Relaxed structures from a DFT study of an adlayer of SiH3 on Si-terminated hexagonal MoSi2(10-11)

They can include metastable forms and reference structures, such as a clean host or a free molecule. Learned potentials proposed many of the starting structures, and made any amorphous part.

A slab (H9Mo18Si45), relaxed in rev-vdW-DF2 with the first 27 atoms held:
72
Lattice="10.3614 0 0 -1.1248 10.3002 0 0 0 25" pbc="T T F"
Si 4.466 0.665 6
Si 9.451 2.389 6.018
Si 7.545 4.098 6
Si 2.169 5.822 6.018
Si 0.262 7.532 6
Si 5.248 9.255 6.018
Si 1.502 1.751 6.596
Si 4.58 5.184 6.596
Si 7.659 8.617 6.596
Si 7.383 1.099 7.139
Mo 5.476 2.832 7.148
Si 0.1 4.532 7.139
Mo 8.555 6.265 7.148
Si 3.179 7.965 7.139
Mo 1.273 9.699 7.148
Mo 9.818 0.487 7.717
Mo 2.536 3.92 7.717
Mo 5.614 7.354 7.717
Si 3.408 1.566 8.296
Mo 8.417 3.292 8.287
Si 6.487 4.999 8.296
Mo 1.134 6.726 8.287
Si -0.796 8.433 8.296
Mo 4.213 10.159 8.287
Si 0.491 2.657 8.839
Si 3.57 6.09 8.839
Si 6.649 9.524 8.839
Si 1.381 0.364 9.367
Si 6.375 2.111 9.407
Si 4.463 3.792 9.388
Si 9.443 5.518 9.407
Si 7.541 7.229 9.377
Si 2.185 8.945 9.433
Si 8.794 1.464 10.009
Si 1.525 4.87 10.007
Si 4.587 8.325 10.062
Mo 5.443 5.97 10.521
Si 0.036 7.675 10.547
Mo 8.521 9.415 10.47
Si 4.282 0.826 10.603
Mo 2.377 2.508 10.552
Si 7.35 4.282 10.63
Mo 6.753 0.184 11.106
Mo 9.798 3.604 11.102
Mo 2.489 7.05 11.216
Mo 5.334 3.013 11.706
Mo 8.422 6.492 11.695
Si 6.478 8.122 11.833
Mo 1.08 9.809 11.76
Si 0.234 1.241 11.86
Si 3.307 4.647 11.871
Si 0.437 5.725 12.1
Si 7.795 2.384 12.15
Si 3.691 9.36 12.235
Si 8.706 0.068 12.846
Si 9.221 8.654 12.782
Si 1.308 3.508 12.886
Si 5.784 5.104 12.92
Si 4.449 7.006 12.854
Si 2.626 1.597 12.984
H 5.929 2.527 13.377
H 8.928 6.228 13.468
Si 1.648 7.897 13.476
H 1.37 9.701 13.514
Si 4.543 2.086 14.172
Si 7.638 5.579 14.201
H 0.514 7.243 14.252
H 2.628 8.169 14.594
H 5.107 0.842 14.789
H 8.24 4.324 14.753
H 4.377 3.127 15.23
H 7.409 6.566 15.298

A slab (H9Mo18Si45), relaxed in rev-vdW-DF2 with the first 27 atoms held:
72
Lattice="10.3614 0 0 -1.1248 10.3002 0 0 0 25" pbc="T T F"
Si 4.466 0.665 6
Si 9.451 2.389 6.018
Si 7.545 4.098 6
Si 2.169 5.822 6.018
Si 0.262 7.532 6
Si 5.248 9.255 6.018
Si 1.502 1.751 6.596
Si 4.58 5.184 6.596
Si 7.659 8.617 6.596
Si 7.383 1.099 7.139
Mo 5.476 2.832 7.148
Si 0.1 4.532 7.139
Mo 8.555 6.265 7.148
Si 3.179 7.965 7.139
Mo 1.273 9.699 7.148
Mo 9.818 0.487 7.717
Mo 2.536 3.92 7.717
Mo 5.614 7.354 7.717
Si 3.408 1.566 8.296
Mo 8.417 3.292 8.287
Si 6.487 4.999 8.296
Mo 1.134 6.726 8.287
Si -0.796 8.433 8.296
Mo 4.213 10.159 8.287
Si 0.491 2.657 8.839
Si 3.57 6.09 8.839
Si 6.649 9.524 8.839
Si 1.389 0.366 9.4
Si 6.386 2.101 9.403
Si 4.471 3.795 9.362
Si 9.45 5.533 9.411
Si 7.545 7.231 9.374
Si 2.157 8.954 9.413
Si 1.486 4.897 10.011
Si 4.577 8.324 10.034
Si 8.773 1.457 10.056
Si 4.284 0.791 10.525
Mo 2.327 2.55 10.542
Mo 5.454 5.974 10.525
Mo 8.529 9.396 10.517
Si 7.347 4.263 10.596
Si 0.068 7.708 10.638
Mo 6.714 0.178 11.146
Mo 9.771 3.608 11.126
Mo 2.508 7.054 11.108
Mo 5.262 3.005 11.581
Mo 8.406 6.44 11.69
Mo 1.137 9.929 11.708
Si 0.26 1.237 11.819
Si 3.337 4.707 11.825
Si 6.401 8.091 11.832
Si 7.668 2.418 12.201
Si 0.493 5.789 12.165
Si 3.553 9.231 12.189
Si 3.418 1.696 12.695
Si 8.649 0.105 12.842
Si 1.391 3.525 12.777
Si 4.403 6.926 12.846
Si 8.844 8.501 12.933
Si 5.684 4.971 12.977
H 8.995 5.923 13.347
H 1.307 10.087 13.572
Si 7.588 5.556 14.153
Si 0.369 8.917 14.187
H 1.14 7.695 14.574
H 8.16 4.343 14.823
Si 1.667 3.137 15.084
H 7.428 6.631 15.18
H 0.043 9.69 15.425
H 1.433 1.731 15.526
H 3.016 3.592 15.534
H 0.625 4.01 15.715

A slab (H12Mo18Si46), relaxed in rev-vdW-DF2 with the first 27 atoms held:
76
Lattice="10.3614 0 0 -1.1248 10.3002 0 0 0 25" pbc="T T F"
Si 4.466 0.665 6
Si 9.451 2.389 6.018
Si 7.545 4.098 6
Si 2.169 5.822 6.018
Si 0.262 7.532 6
Si 5.248 9.255 6.018
Si 1.502 1.751 6.596
Si 4.58 5.184 6.596
Si 7.659 8.617 6.596
Si 7.383 1.099 7.139
Mo 5.476 2.832 7.148
Si 0.1 4.532 7.139
Mo 8.555 6.265 7.148
Si 3.179 7.965 7.139
Mo 1.273 9.699 7.148
Mo 9.818 0.487 7.717
Mo 2.536 3.92 7.717
Mo 5.614 7.354 7.717
Si 3.408 1.566 8.296
Mo 8.417 3.292 8.287
Si 6.487 4.999 8.296
Mo 1.134 6.726 8.287
Si -0.796 8.433 8.296
Mo 4.213 10.159 8.287
Si 0.491 2.657 8.839
Si 3.57 6.09 8.839
Si 6.649 9.524 8.839
Si 1.388 0.354 9.378
Si 6.373 2.092 9.402
Si 4.469 3.79 9.385
Si 9.466 5.524 9.406
Si 7.545 7.229 9.373
Si 2.177 8.959 9.407
Si 8.792 1.449 10.013
Si 1.522 4.869 10.005
Si 4.585 8.326 10.011
Mo 2.38 2.515 10.521
Mo 8.538 9.399 10.515
Si 4.274 0.818 10.611
Si 7.365 4.25 10.579
Mo 5.448 5.975 10.55
Si 0.075 7.7 10.603
Mo 6.721 0.183 11.097
Mo 9.808 3.606 11.119
Mo 2.518 7.031 11.106
Mo 5.352 3.005 11.686
Mo 8.401 6.43 11.706
Mo 1.134 9.861 11.699
Si 0.243 1.221 11.837
Si 3.312 4.617 11.834
Si 6.404 8.128 11.882
Si 0.527 5.808 12.121
Si 7.801 2.376 12.15
Si 3.598 9.244 12.157
Si 6.085 5.056 12.788
Si 8.564 0.088 12.865
Si 2.675 1.634 12.931
Si 1.328 3.514 12.869
Si 4.417 6.995 12.857
Si 8.837 8.536 12.905
H 9.157 6.025 13.328
H 1.773 9.342 13.345
H 5.886 2.546 13.41
Si 0.358 8.959 14.146
Si 4.542 2.096 14.194
Si 7.746 5.672 14.202
H 0.84 7.666 14.732
H 5.073 0.828 14.795
H 8.309 4.464 14.885
Si 3.851 6.54 15.105
H 2.698 5.59 15.183
H 7.537 6.772 15.188
H 0.237 9.975 15.235
H 4.378 3.124 15.265
H 3.436 7.865 15.674
H 4.984 6.011 15.92

A slab (H12Mo18Si46), relaxed in rev-vdW-DF2 with the first 27 atoms held:
76
Lattice="10.3614 0 0 -1.1248 10.3002 0 0 0 25" pbc="T T F"
Si 4.466 0.665 6
Si 9.451 2.389 6.018
Si 7.545 4.098 6
Si 2.169 5.822 6.018
Si 0.262 7.532 6
Si 5.248 9.255 6.018
Si 1.502 1.751 6.596
Si 4.58 5.184 6.596
Si 7.659 8.617 6.596
Si 7.383 1.099 7.139
Mo 5.476 2.832 7.148
Si 0.1 4.532 7.139
Mo 8.555 6.265 7.148
Si 3.179 7.965 7.139
Mo 1.273 9.699 7.148
Mo 9.818 0.487 7.717
Mo 2.536 3.92 7.717
Mo 5.614 7.354 7.717
Si 3.408 1.566 8.296
Mo 8.417 3.292 8.287
Si 6.487 4.999 8.296
Mo 1.134 6.726 8.287
Si -0.796 8.433 8.296
Mo 4.213 10.159 8.287
Si 0.491 2.657 8.839
Si 3.57 6.09 8.839
Si 6.649 9.524 8.839
Si 1.386 0.37 9.385
Si 6.38 2.104 9.393
Si 4.469 3.791 9.362
Si 9.448 5.534 9.411
Si 7.541 7.232 9.372
Si 2.154 8.952 9.423
Si 8.772 1.457 10.048
Si 1.489 4.905 10.016
Si 4.573 8.326 10.052
Mo 2.329 2.554 10.53
Mo 5.455 5.969 10.512
Mo 8.525 9.398 10.508
Si 4.281 0.757 10.565
Si 7.347 4.259 10.593
Si 0.065 7.715 10.634
Mo 6.729 0.199 11.113
Mo 9.774 3.613 11.134
Mo 2.513 7.063 11.135
Mo 5.263 2.992 11.576
Mo 8.394 6.445 11.689
Mo 1.098 9.946 11.689
Si 0.246 1.243 11.816
Si 3.347 4.705 11.82
Si 6.374 8.098 11.844
Si 7.676 2.413 12.194
Si 0.485 5.802 12.166
Si 3.528 9.262 12.355
Si 3.383 1.718 12.686
Si 8.642 0.106 12.819
Si 1.395 3.531 12.771
Si 4.434 6.9 12.822
Si 8.844 8.508 12.928
Si 5.712 4.956 12.958
H 8.996 5.951 13.348
H 1.264 10.15 13.531
Si 7.593 5.562 14.154
Si 0.374 8.926 14.162
H 1.142 7.702 14.539
Si 4.087 9.64 14.636
H 8.186 4.361 14.827
H 5.546 9.42 14.882
H 4.856 0.741 15.044
Si 1.76 3.132 15.07
H 7.406 6.637 15.176
H 0.061 9.696 15.406
H 1.572 1.723 15.522
H 3.111 3.623 15.472
H 3.308 8.713 15.522
H 0.716 3.98 15.732

A slab (H12Mo18Si46), relaxed in rev-vdW-DF2 with the first 27 atoms held:
76
Lattice="10.3614 0 0 -1.1248 10.3002 0 0 0 25" pbc="T T F"
Si 4.466 0.665 6
Si 9.451 2.389 6.018
Si 7.545 4.098 6
Si 2.169 5.822 6.018
Si 0.262 7.532 6
Si 5.248 9.255 6.018
Si 1.502 1.751 6.596
Si 4.58 5.184 6.596
Si 7.659 8.617 6.596
Si 7.383 1.099 7.139
Mo 5.476 2.832 7.148
Si 0.1 4.532 7.139
Mo 8.555 6.265 7.148
Si 3.179 7.965 7.139
Mo 1.273 9.699 7.148
Mo 9.818 0.487 7.717
Mo 2.536 3.92 7.717
Mo 5.614 7.354 7.717
Si 3.408 1.566 8.296
Mo 8.417 3.292 8.287
Si 6.487 4.999 8.296
Mo 1.134 6.726 8.287
Si -0.796 8.433 8.296
Mo 4.213 10.159 8.287
Si 0.491 2.657 8.839
Si 3.57 6.09 8.839
Si 6.649 9.524 8.839
Si 1.386 0.368 9.38
Si 6.378 2.085 9.417
Si 4.474 3.784 9.365
Si 9.451 5.544 9.404
Si 7.545 7.231 9.376
Si 2.156 8.957 9.409
Si 1.492 4.908 10.01
Si 4.59 8.305 10.017
Si 8.764 1.468 10.069
Mo 2.333 2.559 10.526
Mo 5.458 5.951 10.518
Mo 8.504 9.416 10.533
Si 4.291 0.786 10.553
Si 7.35 4.257 10.576
Si 0.056 7.716 10.623
Mo 9.782 3.634 11.101
Mo 2.51 7.06 11.115
Mo 6.731 0.133 11.235
Mo 5.274 2.992 11.596
Mo 8.409 6.441 11.691
Mo 1.1 9.949 11.669
Si 0.275 1.282 11.783
Si 3.347 4.703 11.823
Si 6.39 8.033 11.791
Si 7.711 2.511 12.238
Si 0.496 5.804 12.165
Si 3.452 9.198 12.226
Si 3.364 1.736 12.685
Si 1.386 3.545 12.771
Si 4.427 6.892 12.819
Si 8.793 0.189 12.884
Si 8.908 8.492 12.931
Si 5.697 4.954 12.983
H 8.98 5.912 13.356
H 1.272 10.185 13.512
Si 5.231 10.242 13.745
H 3.59 9.602 13.819
Si 7.579 5.582 14.17
Si 0.428 8.947 14.169
H 6.077 1.121 14.629
H 1.29 7.793 14.569
H 5.608 9.078 14.61
H 8.154 4.391 14.878
Si 1.729 3.154 15.072
H 7.399 6.683 15.166
H 0.081 9.73 15.396
H 1.503 1.754 15.536
H 3.089 3.615 15.481
H 0.703 4.035 15.719

A slab (H12Mo18Si46), relaxed in rev-vdW-DF2 with the first 27 atoms held:
76
Lattice="10.3614 0 0 -1.1248 10.3002 0 0 0 25" pbc="T T F"
Si 4.466 0.665 6
Si 9.451 2.389 6.018
Si 7.545 4.098 6
Si 2.169 5.822 6.018
Si 0.262 7.532 6
Si 5.248 9.255 6.018
Si 1.502 1.751 6.596
Si 4.58 5.184 6.596
Si 7.659 8.617 6.596
Si 7.383 1.099 7.139
Mo 5.476 2.832 7.148
Si 0.1 4.532 7.139
Mo 8.555 6.265 7.148
Si 3.179 7.965 7.139
Mo 1.273 9.699 7.148
Mo 9.818 0.487 7.717
Mo 2.536 3.92 7.717
Mo 5.614 7.354 7.717
Si 3.408 1.566 8.296
Mo 8.417 3.292 8.287
Si 6.487 4.999 8.296
Mo 1.134 6.726 8.287
Si -0.796 8.433 8.296
Mo 4.213 10.159 8.287
Si 0.491 2.657 8.839
Si 3.57 6.09 8.839
Si 6.649 9.524 8.839
Si 1.39 0.357 9.385
Si 6.387 2.09 9.406
Si 4.466 3.796 9.373
Si 9.46 5.526 9.407
Si 7.546 7.221 9.378
Si 2.169 8.958 9.402
Si 8.804 1.435 10.005
Si 1.506 4.892 10.011
Si 4.588 8.315 10.012
Mo 5.46 5.966 10.516
Mo 8.537 9.381 10.521
Si 4.286 0.817 10.578
Mo 2.369 2.542 10.551
Si 7.358 4.266 10.603
Si 0.07 7.685 10.613
Mo 6.729 0.171 11.118
Mo 9.801 3.597 11.106
Mo 2.518 7.05 11.098
Mo 5.323 2.996 11.705
Mo 8.417 6.427 11.7
Mo 1.149 9.871 11.685
Si 0.234 1.183 11.834
Si 6.401 8.089 11.836
Si 3.326 4.694 11.884
Si 7.81 2.373 12.121
Si 3.597 9.243 12.15
Si 0.519 5.81 12.158
Si 3.008 1.622 12.789
Si 8.609 0.08 12.869
Si 1.338 3.562 12.858
Si 5.759 5.101 12.905
Si 4.362 6.955 12.865
Si 8.831 8.5 12.932
H 6.082 2.59 13.325
H 9.059 5.907 13.344
H 1.682 9.415 13.409
Si 7.643 5.521 14.144
Si 4.669 2.237 14.201
Si 0.336 8.969 14.194
H 8.123 4.225 14.725
H 0.87 7.706 14.802
H 5.236 1.03 14.882
Si 0.77 3.105 15.106
H 9.977 2.158 15.184
H 4.461 3.337 15.188
H 7.525 6.532 15.238
H 0.174 10.002 15.26
H 0.357 4.43 15.675
H 1.902 2.574 15.922

A slab (H15Mo18Si47), relaxed in rev-vdW-DF2 with the first 27 atoms held:
80
Lattice="10.3614 0 0 -1.1248 10.3002 0 0 0 25" pbc="T T F"
Si 4.466 0.665 6
Si 9.451 2.389 6.018
Si 7.545 4.098 6
Si 2.169 5.822 6.018
Si 0.262 7.532 6
Si 5.248 9.255 6.018
Si 1.502 1.751 6.596
Si 4.58 5.184 6.596
Si 7.659 8.617 6.596
Si 7.383 1.099 7.139
Mo 5.476 2.832 7.148
Si 0.1 4.532 7.139
Mo 8.555 6.265 7.148
Si 3.179 7.965 7.139
Mo 1.273 9.699 7.148
Mo 9.818 0.487 7.717
Mo 2.536 3.92 7.717
Mo 5.614 7.354 7.717
Si 3.408 1.566 8.296
Mo 8.417 3.292 8.287
Si 6.487 4.999 8.296
Mo 1.134 6.726 8.287
Si -0.796 8.433 8.296
Mo 4.213 10.159 8.287
Si 0.491 2.657 8.839
Si 3.57 6.09 8.839
Si 6.649 9.524 8.839
Si 1.387 0.356 9.371
Si 6.377 2.087 9.402
Si 4.469 3.783 9.386
Si 9.465 5.52 9.402
Si 7.547 7.225 9.377
Si 2.187 8.953 9.405
Si 8.793 1.457 10.008
Si 1.527 4.867 10.004
Si 4.598 8.313 10.002
Mo 2.387 2.514 10.512
Mo 5.454 5.96 10.548
Mo 8.533 9.409 10.541
Si 4.285 0.815 10.605
Si 7.37 4.234 10.574
Si 0.091 7.683 10.573
Mo 6.731 0.174 11.104
Mo 9.812 3.616 11.109
Mo 2.529 7.029 11.118
Mo 5.36 2.994 11.69
Mo 8.42 6.429 11.701
Mo 1.126 9.848 11.708
Si 3.317 4.606 11.833
Si 0.258 1.253 11.871
Si 6.407 8.082 11.857
Si 0.54 5.793 12.125
Si 3.624 9.225 12.141
Si 7.814 2.366 12.155
Si 6.112 5.043 12.773
Si 9.167 8.506 12.77
Si 8.624 0.127 12.862
Si 2.692 1.649 12.896
Si 1.311 3.506 12.877
Si 4.442 6.968 12.864
H 1.897 9.417 13.315
H 5.902 2.513 13.404
H 9.094 6.052 13.383
Si 4.537 2.099 14.184
Si 7.719 5.7 14.231
Si 0.462 9.101 14.19
H 5.027 0.82 14.791
H 8.275 4.508 14.947
H 0.986 7.877 14.872
H 2.657 5.559 15.145
Si 3.856 6.452 15.096
Si 6.95 10.036 15.121
H 7.481 6.815 15.191
H 5.793 9.095 15.237
H 0.266 10.194 15.187
H 4.376 3.124 15.258
H 7.665 1.074 15.662
H 3.507 7.769 15.721
H 4.961 5.837 15.893
H 8.085 9.521 15.943

A slab (H15Mo18Si47), relaxed in rev-vdW-DF2 with the first 27 atoms held:
80
Lattice="10.3614 0 0 -1.1248 10.3002 0 0 0 25" pbc="T T F"
Si 4.466 0.665 6
Si 9.451 2.389 6.018
Si 7.545 4.098 6
Si 2.169 5.822 6.018
Si 0.262 7.532 6
Si 5.248 9.255 6.018
Si 1.502 1.751 6.596
Si 4.58 5.184 6.596
Si 7.659 8.617 6.596
Si 7.383 1.099 7.139
Mo 5.476 2.832 7.148
Si 0.1 4.532 7.139
Mo 8.555 6.265 7.148
Si 3.179 7.965 7.139
Mo 1.273 9.699 7.148
Mo 9.818 0.487 7.717
Mo 2.536 3.92 7.717
Mo 5.614 7.354 7.717
Si 3.408 1.566 8.296
Mo 8.417 3.292 8.287
Si 6.487 4.999 8.296
Mo 1.134 6.726 8.287
Si -0.796 8.433 8.296
Mo 4.213 10.159 8.287
Si 0.491 2.657 8.839
Si 3.57 6.09 8.839
Si 6.649 9.524 8.839
Si 1.395 0.361 9.366
Si 6.368 2.106 9.393
Si 4.467 3.79 9.364
Si 9.446 5.529 9.407
Si 7.543 7.233 9.383
Si 2.185 8.935 9.397
Si 8.733 1.457 9.996
Si 1.491 4.894 10.012
Si 4.594 8.322 10.067
Mo 2.332 2.529 10.538
Mo 5.455 5.959 10.511
Si 4.308 0.734 10.562
Si 7.351 4.251 10.599
Si 0.072 7.699 10.612
Mo 8.546 9.423 10.561
Mo 6.756 0.173 11.107
Mo 9.783 3.614 11.135
Mo 2.517 7.067 11.121
Mo 5.266 2.988 11.576
Si 0.21 1.284 11.712
Mo 8.41 6.441 11.675
Mo 1.087 9.933 11.699
Si 3.359 4.706 11.81
Si 6.388 8.07 11.881
Si 7.665 2.384 12.181
Si 0.497 5.779 12.162
Si 3.497 9.27 12.416
Si 3.429 1.661 12.703
Si 8.626 0.092 12.84
Si 1.448 3.521 12.779
Si 4.42 6.895 12.827
H 1.302 0.584 12.927
Si 9.059 8.458 12.913
Si 5.707 4.953 12.954
H 8.944 5.954 13.372
Si 0.705 8.882 14.001
Si 7.569 5.579 14.174
H 1.211 7.551 14.476
Si 4.089 9.574 14.691
H 8.154 4.386 14.87
H 5.524 9.217 14.912
Si 8.905 0.541 15.142
H 4.997 0.702 15.101
Si 2.022 3.206 15.063
H 7.373 6.676 15.171
H 0.561 9.759 15.205
H 10.202 1.258 15.324
H 3.293 3.945 15.324
H 7.793 1.456 15.551
H 2.131 1.811 15.583
H 3.267 8.72 15.61
H 0.901 3.888 15.789
H 7.783 9.617 15.997

A slab (H15Mo18Si47), relaxed in rev-vdW-DF2 with the first 27 atoms held:
80
Lattice="10.3614 0 0 -1.1248 10.3002 0 0 0 25" pbc="T T F"
Si 4.466 0.665 6
Si 9.451 2.389 6.018
Si 7.545 4.098 6
Si 2.169 5.822 6.018
Si 0.262 7.532 6
Si 5.248 9.255 6.018
Si 1.502 1.751 6.596
Si 4.58 5.184 6.596
Si 7.659 8.617 6.596
Si 7.383 1.099 7.139
Mo 5.476 2.832 7.148
Si 0.1 4.532 7.139
Mo 8.555 6.265 7.148
Si 3.179 7.965 7.139
Mo 1.273 9.699 7.148
Mo 9.818 0.487 7.717
Mo 2.536 3.92 7.717
Mo 5.614 7.354 7.717
Si 3.408 1.566 8.296
Mo 8.417 3.292 8.287
Si 6.487 4.999 8.296
Mo 1.134 6.726 8.287
Si -0.796 8.433 8.296
Mo 4.213 10.159 8.287
Si 0.491 2.657 8.839
Si 3.57 6.09 8.839
Si 6.649 9.524 8.839
Si 1.385 0.361 9.382
Si 6.372 2.073 9.413
Si 4.476 3.784 9.367
Si 9.466 5.545 9.405
Si 7.544 7.229 9.377
Si 2.161 8.957 9.407
Si 1.512 4.897 10.008
Si 4.588 8.309 10.011
Si 8.767 1.461 10.058
Mo 2.334 2.543 10.526
Si 7.37 4.231 10.532
Mo 5.464 5.955 10.546
Mo 8.51 9.411 10.53
Si 4.295 0.777 10.555
Si 0.068 7.716 10.621
Mo 9.791 3.636 11.099
Mo 2.515 7.057 11.102
Mo 6.736 0.135 11.234
Mo 5.297 2.989 11.59
Mo 8.412 6.426 11.716
Mo 1.11 9.945 11.671
Si 0.275 1.273 11.769
Si 3.343 4.643 11.846
Si 6.403 8.051 11.807
Si 7.742 2.51 12.242
Si 0.535 5.788 12.151
Si 3.462 9.176 12.233
Si 3.394 1.754 12.687
Si 1.388 3.519 12.8
Si 6.128 4.944 12.777
Si 4.44 6.886 12.813
Si 8.795 0.194 12.884
Si 8.924 8.51 12.919
H 9.139 5.993 13.339
H 1.297 10.217 13.5
Si 5.238 10.245 13.744
H 3.598 9.597 13.828
Si 7.706 5.719 14.214
Si 0.438 8.977 14.157
H 6.093 1.121 14.636
H 1.278 7.82 14.583
H 5.625 9.081 14.607
H 8.3 4.577 14.979
Si 3.998 6.018 14.983
Si 1.21 2.878 15.066
H 7.414 6.851 15.142
H 0.226 1.766 15.216
H 2.517 6.028 15.201
H 4.509 4.64 15.256
H 0.093 9.781 15.372
H 2.498 2.495 15.72
H 0.673 4.101 15.743
H 4.644 6.954 15.957

A slab (H18Mo18Si48), relaxed in rev-vdW-DF2 with the first 27 atoms held:
84
Lattice="10.3614 0 0 -1.1248 10.3002 0 0 0 25" pbc="T T F"
Si 4.466 0.665 6
Si 9.451 2.389 6.018
Si 7.545 4.098 6
Si 2.169 5.822 6.018
Si 0.262 7.532 6
Si 5.248 9.255 6.018
Si 1.502 1.751 6.596
Si 4.58 5.184 6.596
Si 7.659 8.617 6.596
Si 7.383 1.099 7.139
Mo 5.476 2.832 7.148
Si 0.1 4.532 7.139
Mo 8.555 6.265 7.148
Si 3.179 7.965 7.139
Mo 1.273 9.699 7.148
Mo 9.818 0.487 7.717
Mo 2.536 3.92 7.717
Mo 5.614 7.354 7.717
Si 3.408 1.566 8.296
Mo 8.417 3.292 8.287
Si 6.487 4.999 8.296
Mo 1.134 6.726 8.287
Si -0.796 8.433 8.296
Mo 4.213 10.159 8.287
Si 0.491 2.657 8.839
Si 3.57 6.09 8.839
Si 6.649 9.524 8.839
Si 1.39 0.351 9.375
Si 6.389 2.08 9.402
Si 4.469 3.784 9.375
Si 9.468 5.513 9.402
Si 7.547 7.218 9.375
Si 2.185 8.946 9.402
Si 8.806 1.443 10.001
Si 1.524 4.876 10.001
Si 4.603 8.31 10.001
Mo 2.382 2.525 10.538
Mo 5.461 5.959 10.538
Mo 8.54 9.392 10.538
Si 4.302 0.796 10.57
Si 7.381 4.229 10.57
Si 0.098 7.663 10.57
Mo 6.741 0.173 11.112
Mo 9.82 3.606 11.111
Mo 2.538 7.039 11.111
Mo 5.348 2.981 11.705
Mo 8.427 6.415 11.705
Mo 1.145 9.848 11.705
Si 0.259 1.207 11.851
Si 3.337 4.64 11.851
Si 6.416 8.073 11.851
Si 7.84 2.345 12.143
Si 0.558 5.779 12.143
Si 3.637 9.212 12.143
Si 3.034 1.623 12.754
Si 6.113 5.057 12.753
Si 9.191 8.49 12.753
Si 8.648 0.101 12.867
Si 1.365 3.534 12.866
Si 4.443 6.968 12.867
H 6.028 2.579 13.376
H 9.107 6.012 13.376
H 1.825 9.443 13.375
Si 4.635 2.26 14.221
Si 7.715 5.688 14.22
Si 0.433 9.121 14.22
H 5.152 1.051 14.935
H 8.229 4.474 14.929
H 0.948 7.909 14.93
Si 0.79 3.077 15.109
Si 3.863 6.506 15.107
Si 6.947 9.939 15.108
H 9.983 2.147 15.186
H 4.407 3.366 15.193
H 2.689 5.582 15.179
H 7.492 6.791 15.197
H 5.78 9.007 15.183
H 0.209 10.225 15.196
H 7.669 0.957 15.698
H 0.389 4.397 15.695
H 3.467 7.825 15.697
H 1.911 2.521 15.927
H 4.98 5.941 15.925
H 8.068 9.382 15.926

A slab (H18Mo18Si48), relaxed in rev-vdW-DF2 with the first 27 atoms held:
84
Lattice="10.3614 0 0 -1.1248 10.3002 0 0 0 25" pbc="T T F"
Si 4.466 0.665 6
Si 9.451 2.389 6.018
Si 7.545 4.098 6
Si 2.169 5.822 6.018
Si 0.262 7.532 6
Si 5.248 9.255 6.018
Si 1.502 1.751 6.596
Si 4.58 5.184 6.596
Si 7.659 8.617 6.596
Si 7.383 1.099 7.139
Mo 5.476 2.832 7.148
Si 0.1 4.532 7.139
Mo 8.555 6.265 7.148
Si 3.179 7.965 7.139
Mo 1.273 9.699 7.148
Mo 9.818 0.487 7.717
Mo 2.536 3.92 7.717
Mo 5.614 7.354 7.717
Si 3.408 1.566 8.296
Mo 8.417 3.292 8.287
Si 6.487 4.999 8.296
Mo 1.134 6.726 8.287
Si -0.796 8.433 8.296
Mo 4.213 10.159 8.287
Si 0.491 2.657 8.839
Si 3.57 6.09 8.839
Si 6.649 9.524 8.839
Si 1.391 0.369 9.345
Si 6.377 2.089 9.402
Si 4.466 3.785 9.379
Si 9.461 5.525 9.407
Si 7.542 7.226 9.383
Si 2.186 8.95 9.399
Si 8.793 1.442 10.001
Si 1.52 4.883 10.009
Si 4.59 8.323 10.037
Mo 2.391 2.529 10.534
Mo 5.454 5.965 10.526
Mo 8.52 9.389 10.544
Si 4.307 0.765 10.614
Si 7.381 4.236 10.581
Si 0.09 7.678 10.568
Mo 6.76 0.184 11.069
Mo 9.818 3.619 11.113
Mo 2.531 7.046 11.136
Mo 1.075 9.88 11.577
Mo 5.344 2.989 11.697
Mo 8.417 6.443 11.698
Si 0.231 1.214 11.838
Si 3.332 4.63 11.86
Si 6.389 8.103 11.868
Si 7.827 2.323 12.141
Si 0.534 5.789 12.139
Si 3.485 9.251 12.32
Si 6.128 5.062 12.738
Si 2.954 1.531 12.796
Si 4.439 6.931 12.832
Si 9.257 8.526 12.808
Si 8.643 0.092 12.891
Si 1.359 3.506 12.856
H 5.968 2.591 13.384
H 9.052 6.087 13.409
H 3.775 9.496 13.782
Si 0.726 9.268 14.006
Si 4.565 2.294 14.217
Si 7.694 5.711 14.236
H 1.354 8.094 14.696
H 8.222 4.503 14.943
H 5.138 1.193 15.048
Si 0.787 3.106 15.112
H 4.256 3.448 15.104
Si 3.925 6.452 15.098
H 0.355 10.243 15.084
H 9.966 2.192 15.178
H 2.665 5.649 15.163
H 7.433 6.811 15.207
Si 7.014 10.007 15.167
H 5.945 8.97 15.299
H 7.607 1 15.708
H 0.391 4.439 15.672
H 5.005 5.73 15.837
H 3.701 7.769 15.77
H 1.894 2.549 15.945
H 8.198 9.593 15.976
